Relaxed structures from a DFT study of acetone adsorbed on bare Ge(100), with buckled dimers (p(2×2))

They can include metastable forms and reference structures, such as a clean host or a free molecule. Learned potentials proposed many of the starting structures, and made any amorphous part.

A slab (C3Ge56H22O), relaxed in r2SCAN+rVV10 with the first 32 atoms held:
82
Lattice="11.3135 0 0 0 11.3135 0 0 0 31" pbc="T T F"
H 3.683 0.842 5.007
H 9.322 0.855 5
H 4.815 1.974 5.007
H 10.459 1.992 5
H 0.855 3.665 5
H 6.498 3.683 5.007
H 1.992 4.802 5
H 7.63 4.815 5.007
H 3.665 6.511 5
H 9.34 6.498 5.007
H 4.802 7.649 5
H 10.472 7.63 5.007
H 0.842 9.34 5.007
H 6.511 9.322 5
H 1.974 10.472 5.007
H 7.649 10.459 5
Ge 2.828 0 5.938
Ge 8.485 0 5.938
Ge 0 2.828 5.938
Ge 5.657 2.828 5.938
Ge 2.828 5.657 5.938
Ge 8.485 5.657 5.938
Ge 0 8.485 5.938
Ge 5.657 8.485 5.938
Ge 1.414 1.414 7.353
Ge 7.071 1.414 7.353
Ge 4.243 4.243 7.353
Ge 9.899 4.243 7.353
Ge 1.414 7.071 7.353
Ge 7.071 7.071 7.353
Ge 4.243 9.899 7.353
Ge 9.899 9.899 7.353
Ge 11.305 0.008 8.762
Ge 8.514 2.799 8.767
Ge 2.791 2.868 8.753
Ge 0.008 5.65 8.754
Ge 5.649 5.664 8.77
Ge 2.877 8.437 8.764
Ge 8.445 8.522 8.754
Ge 5.663 11.306 8.754
Ge 4.23 1.438 10.08
Ge 7.086 4.228 10.118
Ge 9.876 7.084 10.08
Ge 1.439 9.874 10.083
Ge 1.404 4.271 10.238
Ge 7.042 9.909 10.238
Ge 9.912 1.402 10.252
Ge 4.264 7.049 10.277
Ge 2.829 0.008 11.463
Ge 5.61 2.851 11.487
Ge 8.463 5.704 11.487
Ge 11.306 8.484 11.463
Ge 0.026 2.825 11.684
Ge 2.818 5.645 11.726
Ge 5.668 8.495 11.725
Ge 8.489 11.287 11.684
Ge 7.023 1.451 13.011
Ge 9.862 4.29 13.012
Ge 1.563 1.449 13.053
Ge 4.189 4.095 13.079
Ge 7.217 7.123 13.079
Ge 1.454 7.236 13.056
Ge 9.864 9.75 13.052
Ge 4.077 9.859 13.055
Ge 0.69 10.623 13.825
Ge 4.879 0.689 13.874
Ge 10.623 6.434 13.875
Ge 6.176 5.137 14.078
Ge 7.905 3.408 14.177
Ge 3.219 2.414 14.693
Ge 8.897 8.095 14.692
Ge 2.379 8.934 14.669
O 6.413 4.901 15.899
C 7.404 3.91 16.14
H 5.963 2.305 16.303
H 9.01 5.349 16.301
C 6.797 2.731 16.867
C 8.582 4.517 16.867
H 7.538 1.948 17.044
H 9.363 3.776 17.047
H 6.403 3.068 17.831
H 8.245 4.915 17.829

A slab (C3Ge56H22O), relaxed in r2SCAN+rVV10 with the first 32 atoms held:
82
Lattice="11.3135 0 0 0 11.3135 0 0 0 31" pbc="T T F"
H 3.683 0.842 5.007
H 9.322 0.855 5
H 4.815 1.974 5.007
H 10.459 1.992 5
H 0.855 3.665 5
H 6.498 3.683 5.007
H 1.992 4.802 5
H 7.63 4.815 5.007
H 3.665 6.511 5
H 9.34 6.498 5.007
H 4.802 7.649 5
H 10.472 7.63 5.007
H 0.842 9.34 5.007
H 6.511 9.322 5
H 1.974 10.472 5.007
H 7.649 10.459 5
Ge 2.828 0 5.938
Ge 8.485 0 5.938
Ge 0 2.828 5.938
Ge 5.657 2.828 5.938
Ge 2.828 5.657 5.938
Ge 8.485 5.657 5.938
Ge 0 8.485 5.938
Ge 5.657 8.485 5.938
Ge 1.414 1.414 7.353
Ge 7.071 1.414 7.353
Ge 4.243 4.243 7.353
Ge 9.899 4.243 7.353
Ge 1.414 7.071 7.353
Ge 7.071 7.071 7.353
Ge 4.243 9.899 7.353
Ge 9.899 9.899 7.353
Ge 11.303 0.011 8.76
Ge 8.527 2.784 8.759
Ge 2.785 2.873 8.763
Ge 0.013 5.65 8.757
Ge 5.649 5.664 8.761
Ge 2.873 8.437 8.758
Ge 8.441 8.53 8.763
Ge 5.665 11.303 8.758
Ge 4.234 1.442 10.079
Ge 7.099 4.225 10.082
Ge 9.888 7.094 10.077
Ge 1.442 9.881 10.074
Ge 9.915 1.393 10.262
Ge 1.387 4.263 10.264
Ge 4.26 7.046 10.264
Ge 7.045 9.922 10.265
Ge 2.833 0.005 11.454
Ge 5.65 2.844 11.466
Ge 8.491 5.673 11.454
Ge 0 8.503 11.465
Ge 8.467 0.016 11.725
Ge 11.291 2.842 11.721
Ge 2.82 5.654 11.726
Ge 5.657 8.476 11.719
Ge 1.54 1.429 13.032
Ge 4.214 4.071 13.037
Ge 7.219 7.059 13.017
Ge 4.087 9.866 13.048
Ge 7.096 1.597 13.068
Ge 9.714 4.213 13.069
Ge 1.423 7.225 13.058
Ge 9.831 9.739 13.061
Ge 4.961 0.692 13.816
Ge 10.587 6.355 13.833
Ge 0.654 10.617 13.836
Ge 6.259 5.03 14.046
Ge 3.257 2.355 14.616
Ge 8.883 8.026 14.648
Ge 2.363 8.95 14.645
Ge 8.028 3.28 14.718
H 3.326 5.915 15.164
O 5.923 5.942 15.855
C 3.571 5.723 16.214
H 3.58 4.631 16.322
C 4.917 6.263 16.509
H 2.805 6.16 16.849
H 4.489 8.125 17.367
C 5.083 7.239 17.616
H 6.127 7.51 17.752
H 4.657 6.834 18.537

A slab (C3Ge56H22O), relaxed in r2SCAN+rVV10 with the first 32 atoms held:
82
Lattice="11.3135 0 0 0 11.3135 0 0 0 31" pbc="T T F"
H 3.683 0.842 5.007
H 9.322 0.855 5
H 4.815 1.974 5.007
H 10.459 1.992 5
H 0.855 3.665 5
H 6.498 3.683 5.007
H 1.992 4.802 5
H 7.63 4.815 5.007
H 3.665 6.511 5
H 9.34 6.498 5.007
H 4.802 7.649 5
H 10.472 7.63 5.007
H 0.842 9.34 5.007
H 6.511 9.322 5
H 1.974 10.472 5.007
H 7.649 10.459 5
Ge 2.828 0 5.938
Ge 8.485 0 5.938
Ge 0 2.828 5.938
Ge 5.657 2.828 5.938
Ge 2.828 5.657 5.938
Ge 8.485 5.657 5.938
Ge 0 8.485 5.938
Ge 5.657 8.485 5.938
Ge 1.414 1.414 7.353
Ge 7.071 1.414 7.353
Ge 4.243 4.243 7.353
Ge 9.899 4.243 7.353
Ge 1.414 7.071 7.353
Ge 7.071 7.071 7.353
Ge 4.243 9.899 7.353
Ge 9.899 9.899 7.353
Ge 11.303 0.01 8.76
Ge 8.53 2.787 8.759
Ge 2.784 2.872 8.763
Ge 0.01 5.648 8.758
Ge 5.65 5.665 8.761
Ge 2.876 8.44 8.758
Ge 8.441 8.528 8.763
Ge 5.664 11.3 8.757
Ge 4.219 1.425 10.076
Ge 7.089 4.214 10.082
Ge 9.871 7.078 10.08
Ge 1.432 9.871 10.074
Ge 9.92 1.398 10.263
Ge 1.391 4.268 10.265
Ge 4.268 7.054 10.264
Ge 7.05 9.926 10.265
Ge 2.811 0 11.465
Ge 5.64 2.822 11.453
Ge 8.469 5.663 11.467
Ge 11.308 8.479 11.454
Ge 8.472 0.022 11.722
Ge 11.298 2.846 11.725
Ge 2.837 5.656 11.719
Ge 5.66 8.493 11.727
Ge 4.256 4.094 13.015
Ge 7.242 7.099 13.039
Ge 1.448 7.226 13.049
Ge 9.885 9.773 13.033
Ge 1.575 1.482 13.061
Ge 7.101 1.6 13.069
Ge 9.717 4.217 13.069
Ge 4.089 9.89 13.058
Ge 4.958 0.726 13.833
Ge 10.622 6.352 13.817
Ge 0.697 10.66 13.836
Ge 6.283 5.054 14.046
Ge 3.288 2.431 14.648
Ge 8.96 8.056 14.617
Ge 2.364 8.951 14.645
Ge 8.034 3.285 14.72
H 5.408 7.998 15.174
O 5.357 5.391 15.848
C 5.593 7.738 16.222
H 6.684 7.712 16.333
C 5.03 6.397 16.499
H 5.165 8.505 16.862
H 3.151 6.846 17.305
C 4.023 6.239 17.577
H 3.735 5.199 17.701
H 4.406 6.657 18.511

A slab (C3Ge56H22O), relaxed in r2SCAN+rVV10 with the first 32 atoms held:
82
Lattice="11.3135 0 0 0 11.3135 0 0 0 31" pbc="T T F"
H 3.683 0.842 5.007
H 9.322 0.855 5
H 4.815 1.974 5.007
H 10.459 1.992 5
H 0.855 3.665 5
H 6.498 3.683 5.007
H 1.992 4.802 5
H 7.63 4.815 5.007
H 3.665 6.511 5
H 9.34 6.498 5.007
H 4.802 7.649 5
H 10.472 7.63 5.007
H 0.842 9.34 5.007
H 6.511 9.322 5
H 1.974 10.472 5.007
H 7.649 10.459 5
Ge 2.828 0 5.938
Ge 8.485 0 5.938
Ge 0 2.828 5.938
Ge 5.657 2.828 5.938
Ge 2.828 5.657 5.938
Ge 8.485 5.657 5.938
Ge 0 8.485 5.938
Ge 5.657 8.485 5.938
Ge 1.414 1.414 7.353
Ge 7.071 1.414 7.353
Ge 4.243 4.243 7.353
Ge 9.899 4.243 7.353
Ge 1.414 7.071 7.353
Ge 7.071 7.071 7.353
Ge 4.243 9.899 7.353
Ge 9.899 9.899 7.353
Ge 11.305 0.009 8.76
Ge 8.53 2.785 8.758
Ge 2.786 2.871 8.763
Ge 0.007 5.644 8.758
Ge 5.647 5.667 8.762
Ge 2.873 8.443 8.757
Ge 8.44 8.528 8.763
Ge 5.669 11.304 8.758
Ge 4.223 1.428 10.08
Ge 7.094 4.22 10.079
Ge 9.879 7.085 10.079
Ge 1.436 9.876 10.076
Ge 9.918 1.395 10.262
Ge 1.392 4.266 10.264
Ge 4.263 7.055 10.262
Ge 7.047 9.923 10.266
Ge 11.295 8.492 11.447
Ge 2.818 0.013 11.457
Ge 5.656 2.829 11.461
Ge 8.478 5.658 11.472
Ge 8.486 0.001 11.722
Ge 11.31 2.832 11.723
Ge 2.815 5.676 11.718
Ge 5.641 8.5 11.727
Ge 1.567 1.426 13.024
Ge 4.223 4.117 13.038
Ge 9.902 9.751 13.017
Ge 7.096 1.566 13.058
Ge 9.744 4.215 13.067
Ge 7.223 7.126 13.064
Ge 1.425 7.245 13.051
Ge 4.057 9.873 13.065
Ge 4.949 0.699 13.824
Ge 6.358 4.985 13.849
Ge 10.602 6.369 13.829
Ge 0.619 10.696 14.031
Ge 3.272 2.404 14.608
Ge 8.941 8.079 14.644
Ge 8.033 3.273 14.663
Ge 2.378 8.91 14.698
O 11.016 0.202 15.691
H 2.152 1.027 16.747
C 0.121 0.538 16.809
H 1.852 10.613 16.895
C 1.512 0.278 17.243
H 9.57 1.496 17.212
C 10.506 1.263 17.714
H 10.989 2.177 18.069
H 1.632 0.383 18.32
H 10.321 0.647 18.6
